Relaxed structures: Fm-3m Pd(111) on P-3m1 CaZn2P2(0001)

9 cells of Pd(111) on 4 of CaZn2P2(0001), with [01-1] along [11-20]; the film is strained by −3.1% and −3.1% in the plane and +3.3% along its normal. The learned potential PET-MAD placed the film on the substrate, for up to three pairs of terminations. DFT then relaxed up to 6 Å on each side of the interface, with the rest of the substrate held and the rest of the film rigid, and the same atoms of each slab alone.

The strained slab of Fm-3m Pd(111) alone (Pd54), relaxed in r2SCAN+rVV10:
54
Lattice="8.0074 0 0 -4.0037 6.9347 0 0 0 25.6" pbc="T T F"
Pd -0.645 1.921 7.007
Pd 2.024 1.921 7.008
Pd 4.693 1.921 7.007
Pd -1.98 4.233 7.009
Pd 0.689 4.233 7.008
Pd 3.359 4.233 7.008
Pd -3.314 6.544 7.008
Pd -0.645 6.545 7.008
Pd 2.024 6.544 7.006
Pd 2.026 0.376 9.333
Pd 4.695 0.376 9.333
Pd 7.364 0.377 9.333
Pd 0.692 2.688 9.333
Pd 3.361 2.688 9.333
Pd 6.03 2.688 9.334
Pd -0.643 4.999 9.334
Pd 2.026 5 9.333
Pd 4.695 5 9.334
Pd 0.685 1.151 11.641
Pd 3.354 1.151 11.641
Pd 6.024 1.15 11.642
Pd -0.649 3.462 11.642
Pd 2.02 3.462 11.641
Pd 4.689 3.462 11.642
Pd -1.984 5.774 11.642
Pd 0.685 5.773 11.642
Pd 3.355 5.774 11.641
Pd -0.659 1.929 13.949
Pd 2.01 1.929 13.949
Pd 4.679 1.929 13.949
Pd -1.994 4.241 13.949
Pd 0.675 4.241 13.949
Pd 3.344 4.241 13.949
Pd -3.328 6.552 13.949
Pd -0.659 6.552 13.949
Pd 2.01 6.552 13.949
Pd 2.014 0.387 16.25
Pd 4.683 0.387 16.25
Pd 7.352 0.387 16.25
Pd 0.679 2.698 16.25
Pd 3.348 2.698 16.25
Pd 6.018 2.698 16.25
Pd -0.655 5.01 16.25
Pd 2.014 5.01 16.25
Pd 4.683 5.01 16.25
Pd 0.678 1.16 18.579
Pd 3.347 1.16 18.579
Pd 6.016 1.16 18.579
Pd -0.657 3.471 18.579
Pd 2.012 3.471 18.579
Pd 4.682 3.471 18.579
Pd -1.991 5.783 18.579
Pd 0.678 5.783 18.579
Pd 3.347 5.783 18.579
